Relaxed structures from a DFT study of the reaction PH3(g) → PH2* + H* (dissociative adsorption; PH2 goes to the Ga atom and H to the P atom) at two bonded surface atoms (bare Ga and bare P) on clean GaP(110)

They can include metastable forms, forms that only their symmetry keeps from distorting, and reference structures, such as a clean host or a free molecule. Many lattices were held, and may come from another functional. Learned potentials proposed many of the starting structures, and made any amorphous part.

A slab (30 Ga, 15 H and 31 P atoms), relaxed in r2SCAN+rVV10 with the first 24 atoms held:
76
Lattice="11.5332 0 0 0 10.8736 0 0 0 25" pbc="T T F"
H 1.922 3.625 6
H 5.767 3.625 6
H 9.611 3.625 6
H 1.922 9.062 6
H 5.767 9.062 6
H 9.611 9.062 6
H 0 0.534 6.114
H 3.844 0.534 6.114
H 7.689 0.534 6.114
H 0 5.97 6.114
H 3.844 5.97 6.114
H 7.689 5.97 6.114
P 0 1.359 7.282
P 3.844 1.359 7.282
P 7.689 1.359 7.282
Ga 1.922 2.718 7.282
Ga 5.767 2.718 7.282
Ga 9.611 2.718 7.282
P 0 6.796 7.282
P 3.844 6.796 7.282
P 7.689 6.796 7.282
Ga 1.922 8.155 7.282
Ga 5.767 8.155 7.282
Ga 9.611 8.155 7.282
P 1.922 4.012 9.217
P 5.766 4.008 9.219
P 9.61 4.013 9.217
Ga 0.001 5.371 9.178
Ga 3.846 5.37 9.177
Ga 7.685 5.37 9.177
P 1.921 9.449 9.217
P 9.611 9.449 9.216
P 5.766 9.452 9.215
Ga 0 10.81 9.18
Ga 3.843 10.811 9.181
Ga 7.689 10.81 9.18
P 3.842 1.277 11.127
P 7.687 1.278 11.123
P 11.531 1.275 11.126
Ga 1.92 2.645 11.116
Ga 5.764 2.645 11.122
Ga 9.609 2.644 11.114
P 0.001 6.707 11.126
P 3.844 6.712 11.123
P 7.688 6.715 11.119
Ga 1.922 8.079 11.113
Ga 5.764 8.084 11.111
Ga 9.614 8.077 11.11
P 1.924 4.017 13.049
P 5.767 4.007 13.038
P 9.604 4.016 13.049
P 1.928 9.465 13.035
P 5.764 9.477 13.03
P 9.605 9.452 13.033
Ga 3.853 5.375 13.102
Ga 7.674 5.376 13.091
Ga 11.53 5.371 13.107
Ga 3.845 10.846 13.125
Ga 7.692 10.833 13.11
Ga 11.531 10.81 13.106
Ga 5.754 7.736 14.543
Ga 1.931 2.261 14.571
Ga 9.613 2.257 14.569
Ga 1.897 7.725 14.555
Ga 9.61 7.711 14.557
Ga 5.788 2.431 14.765
P 3.832 6.602 15.146
P 7.671 6.587 15.144
P 0.006 1.126 15.159
P 3.857 1.149 15.167
P 7.698 1.121 15.153
P 11.524 6.568 15.166
P 5.934 3.731 16.873
H 5.163 4.886 17.11
H 7.205 4.155 17.299
H 5.554 2.927 17.967

A slab (30 Ga, 15 H and 31 P atoms), relaxed in r2SCAN+rVV10 with the first 24 atoms held:
76
Lattice="11.5332 0 0 0 10.8736 0 0 0 25" pbc="T T F"
H 1.922 3.625 6
H 5.767 3.625 6
H 9.611 3.625 6
H 1.922 9.062 6
H 5.767 9.062 6
H 9.611 9.062 6
H 0 0.534 6.114
H 3.844 0.534 6.114
H 7.689 0.534 6.114
H 0 5.97 6.114
H 3.844 5.97 6.114
H 7.689 5.97 6.114
P 0 1.359 7.282
P 3.844 1.359 7.282
P 7.689 1.359 7.282
Ga 1.922 2.718 7.282
Ga 5.767 2.718 7.282
Ga 9.611 2.718 7.282
P 0 6.796 7.282
P 3.844 6.796 7.282
P 7.689 6.796 7.282
Ga 1.922 8.155 7.282
Ga 5.767 8.155 7.282
Ga 9.611 8.155 7.282
P 1.924 4.018 9.211
P 5.768 4.005 9.232
P 9.61 4.012 9.219
Ga 3.853 5.371 9.18
Ga 7.685 5.371 9.179
Ga 11.53 5.37 9.174
P 1.923 9.446 9.219
P 5.769 9.446 9.22
P 9.608 9.451 9.214
Ga -0.001 10.807 9.178
Ga 3.847 10.805 9.167
Ga 7.687 10.813 9.179
P 3.851 1.297 11.092
P 7.687 1.283 11.118
P 11.53 1.283 11.121
Ga 1.917 2.648 11.101
Ga 9.605 2.651 11.122
P 3.849 6.7 11.135
P 7.693 6.702 11.129
P 11.526 6.711 11.114
Ga 1.923 8.065 11.109
Ga 5.772 8.071 11.114
Ga 9.607 8.081 11.109
Ga 5.78 2.665 11.164
P 1.919 4.052 13.015
P 1.916 9.458 13.027
P 5.788 9.461 13.035
P 9.601 9.47 13.021
Ga 3.855 10.775 12.989
P 5.776 3.97 13.117
P 9.601 4.005 13.067
Ga 3.891 5.373 13.131
Ga 7.666 5.371 13.119
Ga 11.508 5.389 13.096
Ga 11.528 10.815 13.09
Ga 7.689 10.865 13.113
Ga 1.778 2.334 14.528
Ga 1.906 7.711 14.546
Ga 9.603 7.731 14.545
Ga 9.587 2.244 14.593
Ga 5.774 7.715 14.562
P 3.876 1.369 14.849
Ga 5.948 2.651 15.102
P 11.52 6.58 15.149
P 7.704 1.088 15.174
P 11.519 1.1 15.179
P 3.834 6.606 15.16
P 7.696 6.59 15.163
H 3.686 0.489 15.942
H 5.16 4.787 16.829
P 5.738 3.556 17.239
H 7.061 4.076 17.255

A slab (30 Ga, 15 H and 31 P atoms), relaxed in r2SCAN+rVV10 with the first 24 atoms held:
76
Lattice="11.5332 0 0 0 10.8736 0 0 0 25" pbc="T T F"
H 1.922 3.625 6
H 5.767 3.625 6
H 9.611 3.625 6
H 1.922 9.062 6
H 5.767 9.062 6
H 9.611 9.062 6
H 0 0.534 6.114
H 3.844 0.534 6.114
H 7.689 0.534 6.114
H 0 5.97 6.114
H 3.844 5.97 6.114
H 7.689 5.97 6.114
P 0 1.359 7.282
P 3.844 1.359 7.282
P 7.689 1.359 7.282
Ga 1.922 2.718 7.282
Ga 5.767 2.718 7.282
Ga 9.611 2.718 7.282
P 0 6.796 7.282
P 3.844 6.796 7.282
P 7.689 6.796 7.282
Ga 1.922 8.155 7.282
Ga 5.767 8.155 7.282
Ga 9.611 8.155 7.282
P 1.923 4.014 9.218
P 5.767 4.009 9.219
P 9.611 4.013 9.218
Ga 0 5.371 9.178
Ga 3.848 5.371 9.176
Ga 7.686 5.37 9.177
P 1.922 9.45 9.216
P 5.767 9.453 9.215
P 9.611 9.45 9.216
Ga 0 10.81 9.179
Ga 3.844 10.812 9.18
Ga 7.689 10.812 9.18
P 0.002 1.277 11.125
P 3.845 1.279 11.123
P 7.691 1.28 11.124
Ga 1.924 2.645 11.115
Ga 5.769 2.646 11.122
Ga 9.612 2.646 11.116
P -0.001 6.709 11.126
P 3.846 6.716 11.119
P 7.689 6.714 11.122
Ga 1.92 8.077 11.109
Ga 5.769 8.086 11.11
Ga 9.612 8.081 11.112
P 5.766 4.007 13.038
P 9.608 4.019 13.049
P 1.926 9.455 13.031
P 5.769 9.48 13.027
P 9.605 9.468 13.031
P 1.926 4.017 13.05
Ga 0.002 5.374 13.107
Ga 3.858 5.375 13.091
Ga 7.678 5.376 13.099
Ga 0.001 10.814 13.104
Ga 3.84 10.833 13.109
Ga 7.688 10.849 13.121
Ga 5.778 7.735 14.534
Ga 9.634 7.727 14.55
Ga 1.916 2.257 14.567
Ga 9.599 2.265 14.571
Ga 1.921 7.714 14.554
Ga 5.746 2.43 14.763
P 3.862 6.59 15.141
P 7.7 6.602 15.141
P 3.833 1.123 15.15
P 7.676 1.148 15.165
P 11.524 1.127 15.158
P 0.007 6.572 15.164
P 5.589 3.726 16.876
H 6.341 4.891 17.127
H 4.31 4.125 17.303
H 5.979 2.918 17.964
